Relaxed structures: Fm-3m NdTe(100) on Fm-3m BaS(100)

1 cell of NdTe(100) on 1 of BaS(100), with [01-1] along [011]; the film is strained by +0.8% and +0.8% in the plane and +0.1% along its normal. The learned potential PET-MAD placed the film on the substrate, for up to three pairs of terminations. DFT then relaxed up to 6 Å on each side of the interface, with the rest of the substrate held and the rest of the film rigid, and the same atoms of each slab alone.

The interface (6 Ba, 4 Nd, 6 S and 4 Te atoms), relaxed in r2SCAN+rVV10:
20
Lattice="4.517 0 0 0 4.517 0 0 0 43.2" pbc="T T F"
S 0.002 0.002 7.088
Ba 2.262 2.259 7.082
Ba 0.004 0.004 10.222
S 2.26 2.264 10.214
S 0 0 13.431
Ba 2.259 2.259 13.431
Ba 0 0 16.625
S 2.259 2.259 16.625
S 0.001 0.012 19.813
Ba 2.26 2.271 19.826
Ba 0.003 0.029 22.944
S 2.262 2.29 23.15
Nd 2.265 2.3 26.065
Te 0.007 0.043 26.26
Te 2.265 2.331 29.334
Nd 0.006 0.075 29.414
Te 0.011 0.069 32.455
Nd 2.269 2.327 32.625
Nd 0.016 0.071 35.543
Te 2.274 2.328 35.978

The strained slab of Fm-3m NdTe(100) alone (4 Nd and 4 Te atoms), relaxed in r2SCAN+rVV10:
8
Lattice="4.517 0 0 0 4.517 0 0 0 24" pbc="T T F"
Te 0.049 0.165 7.06
Nd 2.307 2.424 7.583
Nd 0.047 0.165 10.312
Te 2.306 2.424 10.588
Te 0.048 0.17 13.542
Nd 2.306 2.428 13.711
Nd 0.053 0.172 16.629
Te 2.311 2.429 17.065
